Relaxed crystal structures

V2W2O11 (Cmm2), relaxed in r2SCAN+U:
{"group": "Cmm2", "cell": {"a": 26.72, "b": 3.715, "c": 3.972}, "sites": [["W", "4d", 0.0706, 0, 0.07], ["V", "4d", 0.206, 0, 0.101], ["O", "2a", 0, 0, 0.0099], ["O", "4d", 0.0702, 0, 0.5087], ["O", "4d", 0.0711, 0.5, -0.0009], ["O", "4d", 0.1411, 0, 0.0072], ["O", "4d", 0.2056, 0, 0.5002], ["O", "4d", 0.2794, 0, 0.0224]]}

BaV2O6 (C2), relaxed in r2SCAN+U:
{"group": "C2", "cell": {"a": 11.641, "b": 5.035, "c": 6.37, "beta": 109.7}, "sites": [["Ba", "2a", 0, 0.04, 0], ["V", "4c", 0.75, 0.1167, 0.346], ["O", "4c", 0.8656, 0.0828, 0.2574], ["O", "4c", 0.6241, 0.0065, 0.1588], ["O", "4c", 0.7187, 0.4596, 0.3855]]}

Pb3V2O8 (C2), relaxed in r2SCAN+U:
{"group": "C2", "cell": {"a": 9.41, "b": 6.301, "c": 7.484, "beta": 116.22}, "sites": [["Pb", "2a", 0, 0.1, 0], ["Pb", "4c", 0.2243, 0.1541, 0.6186], ["V", "4c", 0.4063, 0.0944, 0.2017], ["O", "4c", 0.2748, 0.1421, -0.0394], ["O", "4c", 0.2957, 0.0393, 0.3268], ["O", "4c", 0.5262, 0.3128, 0.2932], ["O", "4c", 0.5382, -0.1098, 0.2332]]}

V2Mo3O14 (C2), relaxed in r2SCAN+U:
{"group": "C2", "cell": {"a": 33.68, "b": 3.838, "c": 3.886, "beta": 89.95}, "sites": [["Mo", "2a", 0, 0.06, 0], ["Mo", "4c", 0.1106, 0.0634, -0.076], ["V", "4c", 0.2169, -0.0392, 0.0908], ["O", "2a", 0, 0.5078, 0], ["O", "2b", 0, 0.0156, 0.5], ["O", "4c", 0.0556, -0.004, -0.0037], ["O", "4c", 0.1113, 0.5122, -0.0224], ["O", "4c", 0.1099, 0.0187, 0.4816], ["O", "4c", 0.1655, -0.0092, -0.002], ["O", "4c", 0.2165, -0.022, 0.4991], ["O", "4c", 0.2734, -0.0133, -0.0119]]}

NbVO5 (Cc), relaxed in r2SCAN+U:
{"group": "Cc", "cell": {"a": 7.827, "b": 7.721, "c": 7.682, "beta": 119.62}, "sites": [["Nb", "4a", 0.5, 0.0123, 0.52], ["V", "4a", 0.0023, 0.1184, 0.743], ["O", "4a", 0.5011, 0.0641, 0.7462], ["O", "4a", 0.209, -0.0072, 0.8413], ["O", "4a", 0.7929, -0.0022, 0.6398], ["O", "4a", 0.5084, 0.2522, 0.427], ["O", "4a", 0.4965, 0.2443, 0.0665]]}

TaVO5 (Cc), relaxed in r2SCAN+U:
{"group": "Cc", "cell": {"a": 7.794, "b": 7.81, "c": 7.519, "beta": 118.83}, "sites": [["Ta", "4a", 0.5, 0.003, 0.518], ["V", "4a", 0.0006, 0.1195, 0.7619], ["O", "4a", 0.5004, 0.058, 0.7636], ["O", "4a", 0.2079, -0.0026, 0.8637], ["O", "4a", 0.7927, -0.0012, 0.659], ["O", "4a", 0.5038, 0.2482, 0.4445], ["O", "4a", 0.4976, 0.2462, 0.0815]]}

PbV2O6 (C2/m), relaxed in r2SCAN+U:
{"group": "C2/m", "cell": {"a": 10.396, "b": 3.684, "c": 7.357, "beta": 102.62}, "sites": [["Pb", "2a", 0, 0, 0], ["V", "4i", 0.233, 0, 0.6615], ["O", "4i", 0.0882, 0, 0.7102], ["O", "4i", 0.2457, 0, 0.399], ["O", "4i", 0.3482, 0, 0.8628]]}

RhVO4 (Cmm2), relaxed in r2SCAN+U:
{"group": "Cmm2", "cell": {"a": 6.196, "b": 6.501, "c": 3.044}, "sites": [["V", "2a", 0, 0, 0.083], ["Rh", "2b", 0, 0.5, 0.4698], ["O", "4d", 0.2912, 0, -0.0325], ["O", "4e", 0, 0.1939, 0.471]]}

AlVO4 (Cmm2), relaxed in r2SCAN+U:
{"group": "Cmm2", "cell": {"a": 6.056, "b": 6.478, "c": 2.876}, "sites": [["V", "2a", 0, 0, 0.11], ["Al", "2b", 0, 0.5, 0.5011], ["O", "4d", 0.2995, 0, -0.0032], ["O", "4e", 0, 0.1986, 0.4996]]}
